Relaxed crystal structures

CuSO4·H2O (P-1), relaxed in r2SCAN:
{"group": "P-1", "cell": {"a": 5.002, "b": 5.214, "c": 7.645, "alpha": 110.35, "beta": 107.91, "gamma": 87.91}, "sites": [["Cu", "1a", 0, 0, 0], ["Cu", "1h", 0.5, 0.5, 0.5], ["H", "2i", 0.0059, 0.4506, 0.6747], ["H", "2i", 0.1915, 0.5798, 0.2108], ["S", "2i", 0.3877, 0.0796, 0.7609], ["O", "2i", 0.1493, 0.4635, 0.2786], ["O", "2i", 0.2539, 0.1779, 0.918], ["O", "2i", 0.2788, 0.211, 0.6154], ["O", "2i", 0.3013, 0.8393, 0.1487], ["O", "2i", 0.3379, 0.7769, 0.6745]]}

Cu2FeGaO4 (P2/m), relaxed in r2SCAN:
{"group": "P2/m", "cell": {"a": 5.213, "b": 2.994, "c": 5.96, "beta": 106.94}, "sites": [["Cu", "1a", 0, 0, 0], ["Cu", "1e", 0.5, 0.5, 0], ["Fe", "1f", 0, 0.5, 0.5], ["Ga", "1g", 0.5, 0, 0.5], ["O", "2m", 0.1135, 0, 0.3211], ["O", "2n", 0.6014, 0.5, 0.3221]]}
